Relaxed crystal structures

Ca2Mg3Zn3Ge3 (P-62m), relaxed in r2SCAN:
{"group": "P-62m", "cell": {"a": 7.902, "c": 4.161}, "sites": [["Ca", "2c", "1/3", "2/3", 0], ["Mg", "3g", 0.2813, 0, 0.5], ["Zn", "3f", 0.807, 0, 0], ["Ge", "3g", 0.6229, 0, 0.5]]}

Li2ZnGe (F-43m), relaxed in r2SCAN:
{"group": "F-43m", "cell": {"a": 6.097}, "sites": [["Ge", "4a", 0, 0, 0], ["Zn", "4c", 0.25, 0.25, 0.25], ["Li", "4b", 0.5, 0.5, 0.5], ["Li", "4d", 0.75, 0.75, 0.75]]}

Li2ZnGe (P63/mmc), relaxed in r2SCAN:
{"group": "P6_3/mmc", "cell": {"a": 4.254, "c": 8.253}, "sites": [["Ge", "2c", "1/3", "2/3", 0.25], ["Zn", "2b", 0, 0, 0.25], ["Li", "4f", "1/3", "2/3", 0.5834]]}

Li3ZnGe (R3m), relaxed in r2SCAN:
{"group": "R3m", "cell": {"a": 4.296, "c": 13.583}, "sites": [["Li", "3a", 0, 0, 0], ["Ge", "3a", 0, 0, 0.1981], ["Li", "3a", 0, 0, 0.4021], ["Li", "3a", 0, 0, 0.5928], ["Zn", "3a", 0, 0, 0.8022]]}

Li4Zn2GeSi (P-6m2), relaxed in r2SCAN:
{"group": "P-6m2", "cell": {"a": 4.221, "c": 8.24}, "sites": [["Zn", "1a", 0, 0, 0], ["Zn", "1b", 0, 0, 0.5], ["Ge", "1c", "1/3", "2/3", 0], ["Si", "1f", "2/3", "1/3", 0.5], ["Li", "2h", "1/3", "2/3", 0.3348], ["Li", "2i", "2/3", "1/3", 0.1673]]}

Li4BeZnGe2 (P-6m2), relaxed in r2SCAN:
{"group": "P-6m2", "cell": {"a": 4.133, "c": 8.263}, "sites": [["Zn", "1a", 0, 0, 0], ["Be", "1b", 0, 0, 0.5], ["Ge", "1c", "1/3", "2/3", 0], ["Ge", "1f", "2/3", "1/3", 0.5], ["Li", "2h", "1/3", "2/3", 0.3388], ["Li", "2i", "2/3", "1/3", 0.1676]]}

Li6ZnGe2 (P-6m2), no spin, relaxed in r2SCAN:
{"group": "P-6m2", "cell": {"a": 4.355, "c": 8.085}, "sites": [["Zn", "1a", 0, 0, 0], ["Li", "2g", 0, 0, 0.3552], ["Ge", "1c", "1/3", "2/3", 0], ["Ge", "1f", "2/3", "1/3", 0.5], ["Li", "2h", "1/3", "2/3", 0.3495], ["Li", "2i", "2/3", "1/3", 0.1703]]}

Li6ZnGe2 (P3m1), relaxed in r2SCAN:
{"group": "P3m1", "cell": {"a": 4.345, "c": 8.092}, "sites": [["Zn", "1a", 0, 0, 0.03], ["Li", "1a", 0, 0, 0.3928], ["Li", "1a", 0, 0, 0.6899], ["Ge", "1b", "1/3", "2/3", 0.9788], ["Li", "1b", "1/3", "2/3", 0.3191], ["Li", "1b", "1/3", "2/3", 0.6262], ["Ge", "1c", "2/3", "1/3", 0.5033], ["Li", "1c", "2/3", "1/3", 0.1726], ["Li", "1c", "2/3", "1/3", 0.8347]]}

Li5Zn2Ge2 (P-3m1), no spin, relaxed in r2SCAN:
{"group": "P-3m1", "cell": {"a": 4.294, "c": 8.017}, "sites": [["Li", "1a", 0, 0, 0], ["Zn", "2c", 0, 0, 0.3321], ["Ge", "2d", "1/3", "2/3", 0.2263], ["Li", "2d", "1/3", "2/3", 0.5559], ["Li", "2d", "1/3", "2/3", 0.884]]}

Li5BeZnGe2 (P3m1), relaxed in r2SCAN:
{"group": "P3m1", "cell": {"a": 4.191, "c": 7.914}, "sites": [["Li", "1a", 0, 0, 0], ["Zn", "1a", 0, 0, 0.3394], ["Be", "1a", 0, 0, 0.6763], ["Ge", "1b", "1/3", "2/3", 0.2268], ["Li", "1b", "1/3", "2/3", 0.5591], ["Li", "1b", "1/3", "2/3", 0.8814], ["Ge", "1c", "2/3", "1/3", 0.7624], ["Li", "1c", "2/3", "1/3", 0.4404], ["Li", "1c", "2/3", "1/3", 0.114]]}

Li5ZnGeAs (P-6m2), no spin, relaxed in r2SCAN:
{"group": "P-6m2", "cell": {"a": 4.295, "c": 8.005}, "sites": [["Zn", "1a", 0, 0, 0], ["Li", "1b", 0, 0, 0.5], ["Ge", "1c", "1/3", "2/3", 0], ["As", "1f", "2/3", "1/3", 0.5], ["Li", "2h", "1/3", "2/3", 0.3417], ["Li", "2i", "2/3", "1/3", 0.1734]]}
